Relaxed structures from a DFT study of H on O's site in Zn2SnO4 (P4122)

They can include metastable forms and reference structures, such as a clean host or a free molecule. Learned potentials proposed many of the starting structures, and made any amorphous part.

A periodic cell (HO63Sn16Zn32, charge +1), relaxed in r2SCAN:
112
Lattice="6.133 6.133 -8.6148 6.133 -6.133 -8.6148 -6.133 6.133 -8.6148" pbc="T T T"
Zn 4.755 6.129 -23.706
O 6.075 4.57 -23.634
O 4.561 3.209 -21.62
O 4.577 6.074 -21.584
O 7.705 3.207 -21.456
Sn 3.069 4.695 -21.535
Zn 6.14 4.755 -21.537
Zn 4.481 7.702 -20.549
O 2.94 4.56 -19.465
Sn 7.562 3.045 -19.39
O 6.222 4.601 -19.428
O 2.924 1.578 -19.299
O 6.183 1.558 -19.33
O 9.05 1.559 -19.302
O 2.952 7.724 -19.311
Zn 4.586 4.57 -18.307
O 7.697 0.044 -17.29
O 1.567 0.057 -17.284
O 1.578 2.928 -17.309
O 7.707 2.922 -17.32
O 1.593 6.197 -17.289
O 1.599 9.055 -17.32
O 4.562 0.056 -17.174
O 10.694 0.053 -17.183
Sn 3.064 1.433 -17.231
Zn 6.13 1.367 -17.229
Sn 9.197 1.428 -17.231
O 4.626 6.225 -17.212
Zn 0.012 7.499 -17.228
Sn 3.094 7.57 -17.239
O 4.555 2.928 -17.144
Zn 1.56 4.576 -16.154
Zn 1.552 10.708 -16.16
Zn 7.685 4.551 -16.148
O 3.209 1.577 -15.161
O 9.341 1.575 -15.161
O 3.214 7.706 -15.166
Zn 4.758 0.003 -15.078
O -0.061 1.561 -15.127
O 6.074 1.567 -15.133
Sn -1.43 3.065 -15.093
Sn 4.702 3.067 -15.075
Zn -1.38 6.133 -15.078
O -0.06 7.698 -15.141
Sn -1.429 9.203 -15.075
O 3.2 -1.579 -14.996
O 6.073 -1.569 -15.021
O 9.336 -1.58 -14.994
O -0.062 4.571 -15.028
O 3.208 4.563 -14.991
O 6.067 4.579 -15.025
Zn 4.726 6.129 -15.046
Zn 1.562 1.547 -14.012
Zn 7.688 1.561 -14.008
Zn 1.558 7.684 -14.003
O 4.551 -2.925 -12.999
O 4.561 -0.06 -12.975
O -1.573 3.208 -13.015
O 4.549 3.2 -13.005
O -1.572 6.074 -12.982
O 4.553 6.066 -12.953
Sn 3.068 -1.442 -12.93
Zn 6.137 -1.366 -12.92
O 7.714 -0.052 -12.867
Sn 3.063 4.687 -12.918
Zn -0.004 4.77 -12.933
Zn 6.128 4.763 -12.92
O 1.564 6.066 -12.865
O 7.715 -2.916 -12.83
O 1.569 -0.045 -12.821
O 1.565 3.192 -12.84
O 7.716 3.204 -12.838
Zn 4.583 1.556 -11.854
Zn -1.569 7.687 -11.843
O 2.945 -1.601 -10.851
H 0.031 1.723 -10.932
O -3.205 4.549 -10.856
Sn 7.571 -3.062 -10.762
O 6.202 -1.559 -10.824
Zn 7.517 -0.001 -10.769
Sn 1.412 3.049 -10.788
Sn 7.559 3.072 -10.77
O 0.041 4.536 -10.825
O 2.905 4.516 -10.846
O 6.187 4.568 -10.823
Zn 1.366 6.12 -10.768
O 6.194 -4.561 -10.712
Zn 1.506 -0.083 -10.732
O 2.874 1.544 -10.696
O 6.193 1.564 -10.71
Zn 4.597 -1.572 -9.69
Zn -1.576 4.579 -9.686
Zn 4.57 4.577 -9.7
O 1.555 0.07 -8.69
O 1.51 2.876 -8.723
Zn 6.132 -4.766 -8.616
O 4.56 0.06 -8.572
Sn 3.077 1.441 -8.615
O 4.555 -3.212 -8.538
O -1.519 2.904 -8.534
O 4.535 2.93 -8.535
Zn 0.051 1.365 -8.426
Zn 1.552 4.574 -7.535
O 3.196 1.584 -6.552
O 3.203 -1.577 -6.385
O -0.065 1.561 -6.43
Sn -1.439 3.072 -6.445
Zn 1.583 1.564 -5.338
Sn 3.062 -1.431 -4.311
O 1.566 -0.064 -4.244
Zn -1.558 1.56 -3.221
Zn 1.372 0.003 -2.149

A periodic cell (HO63Sn16Zn32, charge +1), relaxed in r2SCAN:
112
Lattice="6.133 6.133 -8.6148 6.133 -6.133 -8.6148 -6.133 6.133 -8.6148" pbc="T T T"
Zn 4.763 6.139 -23.687
O 4.548 3.201 -21.63
O 4.569 6.075 -21.581
O 7.708 3.207 -21.455
Sn 3.068 4.696 -21.53
Zn 6.133 4.753 -21.541
Zn 4.57 7.693 -20.45
O 2.925 4.546 -19.469
Sn 7.564 3.072 -19.384
O 6.192 4.576 -19.43
O 2.924 1.567 -19.302
O 6.191 1.572 -19.329
O 9.057 1.584 -19.301
O 2.923 7.703 -19.299
Zn 4.564 4.536 -18.313
O 1.563 0.048 -17.284
O 7.7 0.072 -17.291
O 1.576 2.915 -17.321
O 7.715 2.939 -17.315
O 1.561 6.176 -17.283
O 1.573 9.052 -17.313
O 4.564 0.052 -17.175
O 10.689 0.055 -17.172
Sn 3.06 1.423 -17.232
Zn 6.122 1.386 -17.234
Sn 9.205 1.447 -17.233
O 4.522 6.147 -17.171
Zn 0.022 7.499 -17.225
Sn 3.052 7.555 -17.231
O 4.555 2.911 -17.141
Zn 1.56 4.553 -16.157
Zn 1.555 10.705 -16.152
Zn 7.692 4.564 -16.135
O 3.207 1.573 -15.16
O 9.338 1.577 -15.16
O 3.206 7.703 -15.162
Zn 4.738 0.005 -15.076
O -0.056 1.561 -15.126
O 6.071 1.562 -15.131
Sn -1.428 3.06 -15.069
Sn 4.697 3.065 -15.072
Zn -1.346 6.116 -15.054
Zn 4.735 6.125 -15.062
O -0.071 7.699 -15.138
Sn -1.443 9.204 -15.079
O 3.208 -1.584 -14.998
O 9.328 -1.574 -14.997
O 3.198 4.545 -14.985
O -0.048 4.553 -15.01
O 6.068 4.573 -15.026
O -0.068 10.696 -15.027
Zn 1.563 1.554 -14.008
Zn 7.69 1.563 -14.001
Zn 1.554 7.69 -13.999
O 4.561 -2.934 -13.02
O 4.562 -0.061 -12.973
O -1.571 3.204 -12.996
O 4.552 3.205 -13
O -1.567 6.073 -12.974
O 4.562 6.074 -12.976
Sn 3.068 -1.442 -12.929
Zn 6.13 -1.379 -12.921
O 1.57 -0.057 -12.862
O 7.699 -0.064 -12.88
Sn 3.065 4.695 -12.922
Zn -0.002 4.756 -12.918
Zn 6.133 4.759 -12.921
O 1.564 6.069 -12.868
O 7.709 -2.93 -12.848
O 1.576 3.192 -12.818
O 7.709 3.206 -12.841
Zn 4.593 1.561 -11.857
Zn -1.563 7.69 -11.84
Zn 4.574 7.69 -11.842
O 2.925 -1.565 -10.852
O -3.21 4.55 -10.854
Sn 7.566 -3.078 -10.776
O 6.192 -1.577 -10.833
Zn 1.378 -0.004 -10.786
Zn 7.506 -0.014 -10.772
Sn 1.437 3.085 -10.767
Sn 7.563 3.063 -10.772
O 0.063 4.567 -10.796
O 2.922 4.555 -10.842
O 6.187 4.56 -10.822
Zn 1.375 6.15 -10.778
O 6.19 -4.575 -10.717
O 0.074 1.583 -10.653
O 6.188 1.558 -10.704
O 2.917 1.604 -10.645
Zn 4.584 -1.604 -9.709
Zn -1.578 4.573 -9.687
Zn 4.577 4.583 -9.693
H 1.624 3.102 -8.765
O 1.563 0.102 -8.659
Zn 6.134 -4.769 -8.614
O 4.605 0.011 -8.558
Zn -0.077 1.266 -8.626
Sn 3.13 1.359 -8.622
O 4.565 -3.214 -8.525
O -1.56 2.899 -8.544
O 4.506 2.918 -8.537
Zn 1.557 4.705 -7.462
O -0.044 1.57 -6.571
O 3.177 1.592 -6.583
Sn -1.436 3.061 -6.474
O 3.215 -1.571 -6.38
O -0.063 4.563 -6.423
Zn 1.546 1.558 -5.384
Sn 3.065 -1.436 -4.306
O 1.566 -0.059 -4.262
Zn 1.373 -0.008 -2.155

A periodic cell (HO63Sn16Zn32, charge -1), relaxed in r2SCAN:
112
Lattice="6.133 6.133 -8.6148 6.133 -6.133 -8.6148 -6.133 6.133 -8.6148" pbc="T T T"
Zn 4.789 6.147 -23.669
O 4.553 3.191 -21.623
O 4.588 6.076 -21.566
O 7.708 3.176 -21.454
Sn 3.087 4.713 -21.522
Zn 6.134 4.73 -21.54
Zn 4.553 7.7 -20.465
O 2.921 4.556 -19.462
Sn 7.567 3.04 -19.386
O 6.201 4.543 -19.438
O 6.196 1.538 -19.322
O 2.923 1.588 -19.306
O 9.059 1.559 -19.288
O 2.915 7.722 -19.295
Zn 4.58 4.563 -18.323
O 1.559 0.072 -17.288
O 1.572 2.939 -17.326
O 7.709 2.926 -17.313
O 1.54 6.199 -17.284
O 1.575 9.078 -17.321
O 4.549 0.06 -17.181
O 7.707 0.069 -17.236
O 10.717 0.093 -17.163
Zn 0.002 1.404 -17.225
Sn 3.058 1.442 -17.233
Zn 6.131 1.363 -17.227
Sn 9.203 1.445 -17.217
O 4.548 2.925 -17.152
O 4.498 6.153 -17.166
Sn 3.039 7.574 -17.226
Zn 1.549 4.582 -16.15
O 3.193 1.589 -15.16
O 9.342 1.6 -15.15
O -0.061 7.715 -15.15
O 3.201 7.718 -15.169
Zn 4.711 0.02 -15.076
O -0.048 1.588 -15.115
O 6.069 1.577 -15.133
Sn -1.432 3.082 -15.074
Sn 4.697 3.076 -15.083
Zn 4.72 6.132 -15.067
Zn -1.4 6.152 -15.106
Sn -1.449 9.21 -15.094
O 6.008 -1.501 -14.968
O 3.185 4.541 -14.981
O -0.064 4.581 -15.015
O 6.065 4.578 -15.036
O -0.05 10.691 -15.025
O 9.421 -1.484 -14.944
Zn 7.689 1.571 -14.004
Zn 1.548 7.676 -14.008
Zn 1.56 1.57 -13.948
O 4.551 -2.962 -13.02
O 4.566 -0.09 -13.012
O -1.593 3.216 -13.007
O 4.573 3.21 -13.019
O -1.559 6.074 -12.984
O 4.559 6.07 -12.993
O 7.718 -2.913 -12.856
Sn 3.072 -1.465 -12.935
Zn 6.134 -1.365 -12.922
O 1.561 -0.107 -12.918
O 7.713 -0.045 -12.866
Zn 0.003 4.73 -12.889
Sn 3.059 4.682 -12.903
Zn 6.134 4.776 -12.933
O 1.561 6.062 -12.883
O 1.581 3.185 -12.765
O 7.711 3.224 -12.847
Zn 4.633 1.53 -11.902
Zn -1.551 7.681 -11.85
Zn 4.561 7.674 -11.851
O 2.934 -1.635 -10.868
O -3.204 4.575 -10.861
O 2.972 4.63 -10.856
Sn 7.556 -3.061 -10.786
O 6.189 -1.556 -10.828
Zn 1.416 -0.012 -10.815
Zn 7.51 0.013 -10.77
O 3.044 1.327 -10.83
Sn 7.57 3.088 -10.774
O 0.067 4.547 -10.809
O 6.206 4.593 -10.833
Zn 1.395 6.092 -10.752
O 6.187 -4.559 -10.723
O -0.003 1.472 -10.726
O 6.214 1.581 -10.727
Sn 1.469 2.989 -10.655
Zn 4.557 -1.517 -9.691
Zn -1.547 4.572 -9.703
Zn 4.584 4.626 -9.701
O 1.538 0.066 -8.671
Zn -0.069 1.268 -8.68
Sn 3.019 1.503 -8.731
O 4.527 0.096 -8.569
Zn 6.097 1.385 -8.636
O 4.549 2.973 -8.553
O 4.554 -3.183 -8.529
O -1.559 2.906 -8.55
H 1.577 3.114 -7.734
Zn 1.559 -1.545 -7.543
Zn -4.578 4.584 -7.538
Zn 1.559 4.652 -7.421
O -0.082 1.539 -6.559
O 3.228 1.569 -6.595
Sn -1.413 3.072 -6.479
O 3.201 -1.571 -6.385
O -2.941 4.527 -6.394
Zn 1.569 1.595 -5.469
Sn 3.062 -1.41 -4.32
O 1.569 -0.026 -4.285
Zn 1.384 0.022 -2.17

A periodic cell (HO159Sn40Zn80, charge +1), relaxed in r2SCAN:
280
Lattice="6.133 12.266 -8.6148 6.133 12.266 8.6148 12.266 -6.133 -8.6148" pbc="T T T"
Zn 17.024 6.126 -15.087
O 18.338 7.695 -15.122
O 16.836 3.211 -12.999
O 16.85 6.07 -12.959
O 16.829 9.344 -13.01
Sn 15.337 4.689 -12.918
O 13.85 6.077 -12.861
Zn 18.398 10.903 -12.933
O 13.856 9.332 -12.836
O 19.969 9.324 -12.842
Zn 16.734 7.704 -11.943
H 18.418 7.829 -10.933
O 15.199 10.685 -10.855
Zn 13.643 0.001 -10.766
Sn 13.703 3.064 -10.766
O 12.332 4.566 -10.821
O 15.208 4.556 -10.847
Zn 13.646 6.126 -10.766
Sn 13.698 9.206 -10.767
Sn 19.812 9.184 -10.79
O 12.327 10.702 -10.823
O 18.445 10.673 -10.822
Zn 19.771 12.259 -10.765
O 12.326 1.567 -10.713
O 15.198 1.578 -10.684
O 12.341 7.696 -10.712
O 15.224 7.724 -10.689
O 18.457 13.82 -10.713
O 21.327 13.833 -10.684
Zn 10.706 4.575 -9.697
Zn 16.859 4.573 -9.691
Zn 10.706 10.71 -9.696
Zn 16.829 10.713 -9.683
O 13.835 0.061 -8.666
O 13.849 2.927 -8.697
O 13.865 6.192 -8.676
O 7.716 9.054 -8.697
O 13.874 9.059 -8.702
O 7.702 12.324 -8.664
O 13.836 12.324 -8.67
O 19.968 12.312 -8.674
O 19.976 15.185 -8.695
Zn 12.269 -4.761 -8.616
O 10.7 0.058 -8.56
Zn 12.267 1.375 -8.615
Sn 15.336 1.433 -8.614
O 10.711 6.19 -8.563
O 16.896 6.229 -8.599
Zn 12.282 7.499 -8.612
Sn 9.209 7.562 -8.619
Sn 15.357 7.568 -8.62
O 10.703 12.323 -8.561
O 16.834 12.321 -8.556
Zn 12.268 13.642 -8.614
Zn 18.401 13.641 -8.612
Sn 15.335 13.7 -8.615
Sn 21.468 13.698 -8.614
O 10.687 2.927 -8.533
O 16.878 9.035 -8.533
O 10.699 9.058 -8.536
O 16.824 15.192 -8.532
Zn 18.449 7.499 -8.425
Zn 13.825 -1.56 -7.544
Zn 7.689 4.57 -7.544
Zn 13.822 4.571 -7.542
Zn 7.689 10.7 -7.548
Zn 13.82 10.708 -7.542
Zn 19.945 10.707 -7.539
Zn 19.958 16.834 -7.539
O 15.485 7.703 -6.55
O 9.348 -4.558 -6.54
Sn 10.837 -3.061 -6.476
Zn 10.889 0.003 -6.464
O 9.339 1.576 -6.546
O 12.208 1.565 -6.513
O 15.476 1.579 -6.543
Sn 10.834 3.068 -6.463
Zn 10.89 6.131 -6.461
O 6.078 7.698 -6.514
O 9.346 7.709 -6.548
O 12.217 7.696 -6.522
Sn 4.708 9.199 -6.46
Sn 10.841 9.195 -6.469
Zn 10.894 12.265 -6.465
Zn 17.023 12.27 -6.455
O 9.342 13.837 -6.542
O 12.207 13.832 -6.513
O 15.476 13.841 -6.545
O 18.343 13.831 -6.515
O 21.61 13.843 -6.543
Sn 10.834 15.332 -6.463
Sn 16.969 15.333 -6.462
Zn 17.023 18.395 -6.459
O 9.339 -1.582 -6.378
O 12.209 -1.565 -6.406
O 9.336 4.554 -6.38
O 12.21 4.567 -6.409
O 15.477 4.563 -6.38
Zn 16.993 6.125 -6.427
O 18.331 7.696 -6.431
Sn 16.957 9.207 -6.44
O 6.082 10.702 -6.397
O 9.338 10.685 -6.381
O 12.209 10.699 -6.407
O 15.468 10.684 -6.377
O 18.338 10.694 -6.405
O 12.205 16.833 -6.403
O 15.471 16.819 -6.377
O 18.346 16.831 -6.402
O 21.614 16.825 -6.371
Zn 7.691 1.559 -5.393
Zn 13.828 1.552 -5.39
Zn 7.7 7.681 -5.395
Zn 13.828 7.683 -5.387
Zn 7.698 13.81 -5.397
Zn 13.829 13.822 -5.391
Zn 19.961 13.82 -5.388
Zn 19.959 19.951 -5.394
O 10.7 -0.06 -4.36
O 4.548 3.204 -4.392
O 10.689 3.206 -4.393
O 16.824 3.204 -4.392
O 4.566 6.071 -4.365
O 10.7 6.072 -4.363
O 10.694 9.332 -4.397
O 16.815 9.343 -4.378
O 10.696 12.201 -4.358
O 16.83 12.206 -4.36
O 10.68 15.464 -4.388
O 16.824 15.472 -4.391
O 10.697 18.334 -4.353
O 16.838 18.337 -4.358
Zn 6.13 -1.374 -4.307
Sn 9.193 -1.423 -4.313
O 7.694 -0.056 -4.255
Sn 9.198 4.698 -4.31
Sn 15.329 4.69 -4.3
Zn 6.133 4.755 -4.308
Zn 12.265 4.755 -4.307
O 7.698 6.074 -4.252
O 13.834 6.069 -4.253
O 16.828 6.065 -4.344
Sn 9.208 10.819 -4.32
Sn 15.327 10.837 -4.301
Zn 6.149 10.881 -4.305
Zn 12.27 10.884 -4.308
Zn 18.396 10.894 -4.297
O 13.828 12.208 -4.253
O 19.964 12.207 -4.253
Sn 9.2 16.962 -4.307
Zn 12.269 17.023 -4.308
Sn 15.334 16.963 -4.306
Zn 18.404 17.021 -4.306
O 13.835 18.338 -4.251
O 13.833 -0.066 -4.245
O 7.708 3.204 -4.227
O 13.845 3.196 -4.223
O 7.713 9.337 -4.224
O 13.846 9.333 -4.227
O 19.974 9.343 -4.214
O 7.707 12.217 -4.205
O 13.841 15.468 -4.224
O 19.984 15.468 -4.221
Zn 4.576 1.558 -3.229
Zn 10.709 1.564 -3.235
Zn 4.573 7.687 -3.235
Zn 10.715 7.687 -3.234
Zn 16.843 7.69 -3.224
Zn 10.719 13.823 -3.246
Zn 16.844 13.828 -3.233
Zn 10.712 19.957 -3.23
Zn 16.85 19.955 -3.231
Zn 7.51 0.004 -2.153
Sn 7.565 3.064 -2.156
Sn 13.697 3.057 -2.152
O 15.19 4.546 -2.232
O 2.926 4.558 -2.234
O 6.19 4.565 -2.209
O 9.058 4.553 -2.239
O 12.325 4.559 -2.208
Zn 7.507 6.125 -2.151
Zn 13.64 6.126 -2.151
Sn 7.571 9.179 -2.159
Sn 13.704 9.192 -2.156
O 6.233 10.738 -2.193
O 9.091 10.66 -2.237
O 12.333 10.696 -2.209
O 15.191 10.687 -2.234
O 18.459 10.701 -2.202
Zn 13.643 12.265 -2.152
Sn 13.697 15.329 -2.155
O 9.042 16.783 -2.232
O 12.321 16.829 -2.208
O 15.191 16.817 -2.236
Zn 13.645 18.395 -2.152
Sn 13.702 21.458 -2.152
O 2.928 1.578 -2.069
O 6.191 1.565 -2.099
O 9.062 1.575 -2.071
O 6.187 7.701 -2.098
O 9.064 7.702 -2.07
O 12.326 7.695 -2.098
O 15.194 7.704 -2.069
O 18.462 7.698 -2.098
Sn 19.832 9.201 -2.144
Zn 7.662 12.179 -2.119
O 9.011 13.811 -2.076
O 12.312 13.831 -2.093
O 15.19 13.84 -2.072
O 12.327 19.96 -2.097
O 15.201 19.974 -2.072
Zn 4.573 4.578 -1.079
Zn 10.705 4.574 -1.083
Zn 16.839 4.572 -1.082
Zn 10.74 10.692 -1.063
Zn 16.837 10.712 -1.083
Zn 10.705 16.851 -1.086
O 1.578 2.923 -0.076
O 7.71 2.925 -0.084
O 7.7 6.191 -0.053
O 13.837 6.186 -0.05
O 7.716 9.06 -0.088
O 13.846 9.055 -0.083
O 7.687 12.334 -0.076
O 13.832 12.322 -0.053
O 7.642 15.139 -0.106
O 13.836 15.187 -0.084
O 13.838 18.456 -0.054
Sn 3.071 1.431 0
Zn 6.136 7.504 0.005
Zn 12.271 7.501 0.002
Sn 9.205 7.558 0.001
Sn 15.335 7.561 0
O 10.691 12.323 0.049
Zn 12.272 13.638 0.005
Sn 9.21 13.704 0.006
Sn 15.334 13.698 -0.002
Zn 12.272 19.772 0.001
O 4.554 2.929 0.085
O 4.569 6.192 0.058
O 10.704 6.187 0.056
O 16.836 6.189 0.053
O 4.561 9.067 0.084
O 10.693 9.055 0.088
O 16.823 9.058 0.078
O 10.662 15.201 0.079
O 10.7 18.455 0.055
O 10.691 21.326 0.087
Zn 7.688 4.57 1.075
Zn 7.69 10.685 1.082
Zn 13.821 10.701 1.07
O 6.077 7.701 2.101
O 9.341 7.71 2.071
O 12.209 7.695 2.102
O 9.322 13.846 2.066
O 12.196 13.831 2.095
O 3.201 4.549 2.242
Zn 4.757 6.134 2.157
Sn 4.704 9.199 2.155
Sn 10.835 9.195 2.156
O 6.07 10.712 2.201
O 9.336 10.689 2.234
O 12.206 10.698 2.207
Zn 10.888 12.262 2.159
Sn 10.829 15.335 2.157
O 9.324 16.812 2.232
O 12.202 16.831 2.203
Zn 10.89 18.399 2.154
Zn 7.696 7.684 3.229
Zn 7.709 13.821 3.281
O 10.694 9.338 4.225
Sn 9.201 10.825 4.311
Zn 6.133 10.884 4.315
O 10.695 12.207 4.251
Sn 9.197 16.966 4.309
O 7.711 9.334 4.39
O 7.701 12.196 4.373
O 6.195 10.693 6.412
O 9.062 10.683 6.38
Zn 7.51 12.261 6.469

A periodic cell (HO63Sn16Zn32, charge +1), relaxed in HSE06:
112
Lattice="6.133 6.133 -8.6148 6.133 -6.133 -8.6148 -6.133 6.133 -8.6148" pbc="T T T"
Zn 4.747 6.129 -23.707
O 4.554 3.206 -21.63
O 4.569 6.06 -21.583
Sn 3.067 4.685 -21.536
Zn 6.142 4.746 -21.536
O 7.714 3.202 -21.448
Zn 4.447 7.698 -20.57
O 2.944 4.551 -19.475
Sn 7.571 3.045 -19.391
O 6.243 4.591 -19.425
O 2.932 1.585 -19.289
O 6.198 1.569 -19.334
O 9.056 1.572 -19.29
O 2.95 7.729 -19.298
Zn 4.595 4.58 -18.309
O 1.574 0.073 -17.281
O 7.702 0.062 -17.286
O 1.588 2.932 -17.318
O 7.717 2.928 -17.328
O 1.601 6.208 -17.287
O 1.607 9.06 -17.326
O 4.559 0.07 -17.177
O 10.689 0.071 -17.185
Sn 3.067 1.442 -17.23
Zn 6.129 1.382 -17.229
Sn 9.196 1.436 -17.231
O 4.617 6.241 -17.213
Zn 0.018 7.508 -17.226
Sn 3.092 7.576 -17.237
O 4.548 2.937 -17.138
Zn 1.557 4.579 -16.157
Zn 1.548 10.713 -16.162
Zn 7.679 4.557 -16.147
O 3.203 1.585 -15.169
O 9.336 1.584 -15.17
O 3.21 7.711 -15.175
Zn 4.748 0.003 -15.076
O -0.078 1.571 -15.125
O 6.057 1.575 -15.128
Sn -1.442 3.069 -15.095
Sn 4.691 3.069 -15.077
Zn -1.388 6.132 -15.079
O -0.077 7.706 -15.136
Sn -1.44 9.203 -15.075
O 3.195 -1.587 -14.985
O 9.331 -1.588 -14.985
O -0.076 4.562 -15.035
O 3.204 4.555 -14.982
O 6.052 4.57 -15.027
Zn 4.715 6.127 -15.044
O -0.073 10.695 -15.024
Zn 1.554 1.542 -14.012
Zn 7.68 1.553 -14.006
Zn 1.551 7.68 -14.003
O 4.541 -2.931 -13.007
O 4.557 -0.077 -12.971
O -1.583 3.206 -13.027
O 4.541 3.196 -13.013
O -1.577 6.06 -12.979
O 4.55 6.052 -12.952
Sn 3.068 -1.448 -12.931
Zn 6.137 -1.381 -12.916
O 7.717 -0.068 -12.868
Sn 3.064 4.685 -12.92
Zn -0.003 4.76 -12.938
Zn 6.13 4.752 -12.919
O 1.57 6.053 -12.867
O 7.722 -2.926 -12.822
O 1.577 -0.061 -12.828
O 1.577 3.189 -12.83
O 7.723 3.198 -12.828
Zn 4.592 1.55 -11.858
Zn -1.562 7.685 -11.846
O 2.951 -1.612 -10.863
H 0.039 1.693 -10.918
O -3.197 4.542 -10.865
O 2.913 4.514 -10.856
Sn 7.582 -3.064 -10.761
O 6.218 -1.57 -10.817
Zn 7.522 -0.003 -10.767
Sn 1.431 3.058 -10.782
Sn 7.571 3.073 -10.767
O 0.062 4.531 -10.824
O 6.205 4.561 -10.818
Zn 1.376 6.126 -10.767
O 6.211 -4.555 -10.718
Zn 1.531 -0.091 -10.734
O 2.881 1.554 -10.684
O 6.208 1.574 -10.712
Zn 4.603 -1.566 -9.689
Zn -1.564 4.581 -9.683
Zn 4.58 4.587 -9.698
O 1.56 0.083 -8.69
O 1.518 2.88 -8.725
Zn 6.134 -4.752 -8.619
O 4.556 0.075 -8.576
Sn 3.077 1.446 -8.613
O 4.547 -3.207 -8.531
O -1.534 2.907 -8.522
O 4.528 2.936 -8.528
Zn 0.048 1.374 -8.423
Zn 1.542 4.585 -7.531
O 3.192 1.591 -6.561
O 3.198 -1.584 -6.374
O -0.085 1.568 -6.433
Sn -1.452 3.072 -6.445
O -0.078 4.556 -6.406
Zn 1.571 1.557 -5.345
Sn 3.061 -1.436 -4.311
O 1.571 -0.076 -4.249
Zn -1.551 1.553 -3.221
Zn 1.384 0.003 -2.15

A periodic cell (HO63Sn16Zn32, net moment 1 μB), relaxed in HSE06:
112
Lattice="6.133 6.133 -8.6148 6.133 -6.133 -8.6148 -6.133 6.133 -8.6148" pbc="T T T"
Zn 4.749 6.13 -23.707
O 4.554 3.209 -21.631
O 4.57 6.062 -21.584
Zn 6.142 4.746 -21.536
O 7.713 3.204 -21.449
Zn 4.456 7.7 -20.567
O 2.944 4.553 -19.474
Sn 7.569 3.045 -19.392
O 6.24 4.594 -19.426
O 2.931 1.584 -19.29
O 6.194 1.567 -19.333
O 9.054 1.569 -19.293
O 2.953 7.728 -19.3
Zn 4.594 4.578 -18.309
O 1.574 0.072 -17.281
O 7.701 0.058 -17.288
O 1.586 2.931 -17.316
O 7.715 2.927 -17.327
O 1.6 6.207 -17.289
O 1.605 9.058 -17.327
O 4.559 0.068 -17.174
O 10.691 0.07 -17.183
Sn 3.068 1.441 -17.229
Zn 6.129 1.382 -17.229
Sn 9.194 1.433 -17.232
O 4.619 6.24 -17.213
Zn 0.017 7.507 -17.227
Sn 3.091 7.575 -17.238
O 4.55 2.935 -17.138
Zn 1.558 4.578 -16.157
Zn 1.549 10.712 -16.162
Zn 7.679 4.556 -16.148
O 3.204 1.583 -15.167
O 9.338 1.583 -15.17
O 3.212 7.71 -15.174
Zn 4.751 0.003 -15.076
O -0.076 1.57 -15.125
O 6.061 1.574 -15.129
Sn -1.439 3.07 -15.093
Sn 4.692 3.066 -15.079
Zn -1.389 6.133 -15.08
O -0.075 7.705 -15.14
Sn -1.441 9.201 -15.078
O 3.197 -1.587 -14.986
O 9.332 -1.585 -14.986
O -0.074 4.564 -15.033
O 3.205 4.557 -14.98
O 6.053 4.571 -15.025
Zn 4.717 6.128 -15.043
O -0.072 10.695 -15.024
Zn 1.555 1.542 -14.013
Zn 7.683 1.554 -14.006
Zn 1.551 7.681 -14.003
O 4.542 -2.928 -13.008
O 4.557 -0.075 -12.972
O -1.581 3.207 -13.025
O 4.541 3.198 -13.013
O -1.577 6.062 -12.982
O 4.55 6.052 -12.952
Sn 3.067 -1.446 -12.93
Zn 6.137 -1.381 -12.916
Sn 9.2 -1.445 -12.921
O 7.716 -0.066 -12.867
Sn 3.06 4.685 -12.917
Zn -0.003 4.761 -12.939
Zn 6.13 4.753 -12.918
O 1.568 6.054 -12.866
O 7.72 -2.924 -12.821
O 1.575 -0.059 -12.826
O 1.575 3.189 -12.832
O 7.722 3.199 -12.829
Zn 4.589 1.552 -11.858
Zn -1.563 7.687 -11.848
O 2.952 -1.61 -10.86
H 0.041 1.696 -10.922
O -3.198 4.542 -10.863
O 2.913 4.515 -10.853
Sn 7.581 -3.064 -10.76
O 6.215 -1.569 -10.819
Zn 7.521 -0.004 -10.768
Sn 1.428 3.059 -10.787
Sn 7.571 3.073 -10.768
O 0.056 4.531 -10.824
O 6.203 4.561 -10.819
Zn 1.373 6.125 -10.767
O 6.208 -4.555 -10.716
Zn 1.531 -0.093 -10.734
O 2.877 1.553 -10.684
O 6.207 1.573 -10.713
Zn 4.602 -1.57 -9.688
Zn -1.566 4.581 -9.681
Zn 4.58 4.587 -9.698
O 1.56 0.083 -8.692
O 1.516 2.877 -8.73
Zn 6.134 -4.751 -8.62
O 4.556 0.073 -8.576
Sn 3.079 1.446 -8.611
O 4.547 -3.21 -8.529
O -1.532 2.905 -8.524
O 4.528 2.936 -8.532
Zn 0.05 1.372 -8.42
Zn 1.544 4.582 -7.533
O 3.189 1.589 -6.559
O 3.199 -1.584 -6.374
O -0.082 1.567 -6.432
Sn -1.449 3.072 -6.447
O -0.074 4.556 -6.405
Zn 1.572 1.558 -5.341
Sn 3.062 -1.436 -4.31
O 1.57 -0.075 -4.245
Zn -1.553 1.555 -3.222
Zn 1.382 0.004 -2.149
